Relaxed crystal structures

Sr5Ga6O14 (P21/c), relaxed in r2SCAN:
{"group": "P2_1/c", "cell": {"a": 8.156, "b": 8.191, "c": 10.894, "beta": 92.33}, "sites": [["Sr", "2a", 0, 0, 0], ["Sr", "4e", 0.1593, 0.0899, 0.469], ["Sr", "4e", 0.4083, 0.7477, 0.0026], ["Ga", "4e", 0.1043, 0.7287, 0.7394], ["Ga", "4e", 0.2688, 0.0862, 0.753], ["Ga", "4e", 0.3867, 0.0597, 0.2122], ["O", "4e", 0.1015, 0.1816, 0.8378], ["O", "4e", 0.1058, 0.7208, 0.9056], ["O", "4e", 0.1632, 0.5774, 0.1618], ["O", "4e", 0.228, 0.5819, 0.6515], ["O", "4e", 0.3369, 0.2381, 0.6387], ["O", "4e", 0.4133, 0.0586, 0.3772], ["O", "4e", 0.4244, 0.0104, 0.8654]]}

SrGa2Se4 (Fddd), relaxed in r2SCAN:
{"group": "Fddd", "origin": 1, "cell": {"a": 21.973, "b": 21.567, "c": 12.834}, "sites": [["Sr", "8a", 0, 0, 0], ["Sr", "8b", 0.5, 0.5, 0.5], ["Sr", "16e", 0.2518, 0, 0], ["Ga", "32h", 0.1244, 0.1131, 0.248], ["Ga", "32h", 0.1253, 0.0711, 0.7094], ["Se", "32h", 0.0416, 0.1253, 0.1237], ["Se", "32h", 0.0413, 0.125, 0.6263], ["Se", "32h", 0.1239, 0.0309, 0.3721], ["Se", "32h", 0.1262, 0.0456, 0.8902]]}

LiSrMgGaSe4 (I-4), relaxed in r2SCAN:
{"group": "I-4", "cell": {"a": 6.912, "c": 8.318}, "sites": [["Sr", "2a", 0, 0, 0], ["Ga", "2b", 0, 0, 0.5], ["Mg", "2c", 0, 0.5, 0.25], ["Li", "2d", 0, 0.5, 0.75], ["Se", "8g", 0.2032, 0.2056, 0.34]]}

SrCuZnGaS4 (P31), relaxed in r2SCAN:
{"group": "P3_1", "cell": {"a": 6.209, "c": 15.263}, "sites": [["Sr", "3a", 0.547, 0.5523, 0], ["Ga", "3a", 0.0029, 0.282, 0.1658], ["Cu", "3a", 0.352, 0.9213, 0.0871], ["Zn", "3a", 0.9186, 0.3478, 0.9111], ["S", "3a", 0.033, 0.5315, 0.0518], ["S", "3a", 0.5265, 0.0314, 0.9476], ["S", "3a", 0.3362, 0.2238, 0.1678], ["S", "3a", 0.2273, 0.3354, 0.8308]]}

SrCuZnGaS4 (P31), relaxed in HSEsol:
{"group": "P3_1", "cell": {"a": 6.166, "c": 15.159}, "sites": [["Sr", "3a", 0.5453, 0.5507, 0], ["Ga", "3a", 0.0037, 0.2823, 0.1657], ["Cu", "3a", 0.3497, 0.9196, 0.0874], ["Zn", "3a", 0.9172, 0.345, 0.9108], ["S", "3a", 0.0302, 0.5291, 0.0514], ["S", "3a", 0.5252, 0.0278, 0.9472], ["S", "3a", 0.3379, 0.2257, 0.1679], ["S", "3a", 0.2275, 0.3349, 0.8308]]}

SrCuBeGaSe4 (P31), relaxed in r2SCAN:
{"group": "P3_1", "cell": {"a": 6.38, "c": 15.657}, "sites": [["Sr", "3a", 0.5445, 0.5481, 0], ["Ga", "3a", 0.0017, 0.2837, 0.1662], ["Cu", "3a", 0.3731, 0.9266, 0.0863], ["Be", "3a", 0.9216, 0.3652, 0.9141], ["Se", "3a", 0.036, 0.5345, 0.0453], ["Se", "3a", 0.5611, 0.0474, 0.9448], ["Se", "3a", 0.3536, 0.2375, 0.1717], ["Se", "3a", 0.2025, 0.3294, 0.8356]]}

SrCuZnGaSe2S2 (P31), relaxed in r2SCAN:
{"group": "P3_1", "cell": {"a": 6.343, "c": 15.743}, "sites": [["Sr", "3a", 0.5359, 0.5411, 0], ["Ga", "3a", 0.0033, 0.2631, 0.1659], ["Cu", "3a", 0.3641, 0.9244, 0.0956], ["Zn", "3a", 0.9205, 0.3561, 0.9066], ["Se", "3a", 0.0314, 0.5302, 0.0526], ["Se", "3a", 0.5215, 0.0295, 0.9482], ["S", "3a", 0.338, 0.2194, 0.1685], ["S", "3a", 0.2183, 0.3335, 0.8295]]}

SrCuMgGaSe4 (I-4), relaxed in r2SCAN:
{"group": "I-4", "cell": {"a": 6.801, "c": 8.391}, "sites": [["Sr", "2a", 0, 0, 0], ["Ga", "2b", 0, 0, 0.5], ["Mg", "2c", 0, 0.5, 0.25], ["Cu", "2d", 0, 0.5, 0.75], ["Se", "8g", 0.2119, 0.1996, 0.3392]]}

SrCuZnGaS4 (Cc), relaxed in r2SCAN:
{"group": "Cc", "cell": {"a": 6.299, "b": 10.534, "c": 10.283, "beta": 89.25}, "sites": [["Sr", "4a", 0, -0.0007, 0.25], ["Ga", "4a", 0.0757, 0.3548, 0.0059], ["Cu", "4a", 0.586, 0.2119, 0.1347], ["Zn", "4a", 0.579, 0.2125, 0.8823], ["S", "4a", 0.2307, 0.2518, 0.1762], ["S", "4a", 0.226, 0.2489, 0.8344], ["S", "4a", 0.7313, 0.0519, 0.0053], ["S", "4a", 0.7224, 0.3885, 0.0023]]}

SrCuMgGaS4 (P31), relaxed in r2SCAN:
{"group": "P3_1", "cell": {"a": 6.289, "c": 15.434}, "sites": [["Sr", "3a", 0.5376, 0.5541, 0], ["Ga", "3a", -0.0005, 0.2743, 0.1658], ["Cu", "3a", 0.3381, 0.9114, 0.0885], ["Mg", "3a", 0.9099, 0.3413, 0.909], ["S", "3a", 0.0274, 0.524, 0.0543], ["S", "3a", 0.504, 0.0306, 0.95], ["S", "3a", 0.3276, 0.214, 0.167], ["S", "3a", 0.2355, 0.3419, 0.8278]]}

SrCuZnGaS4 (I-4), relaxed in r2SCAN:
{"group": "I-4", "cell": {"a": 6.342, "c": 8.256}, "sites": [["Sr", "2a", 0, 0, 0], ["Ga", "2b", 0, 0, 0.5], ["Zn", "2c", 0, 0.5, 0.25], ["Cu", "2d", 0, 0.5, 0.75], ["S", "8g", 0.2049, 0.2057, 0.341]]}
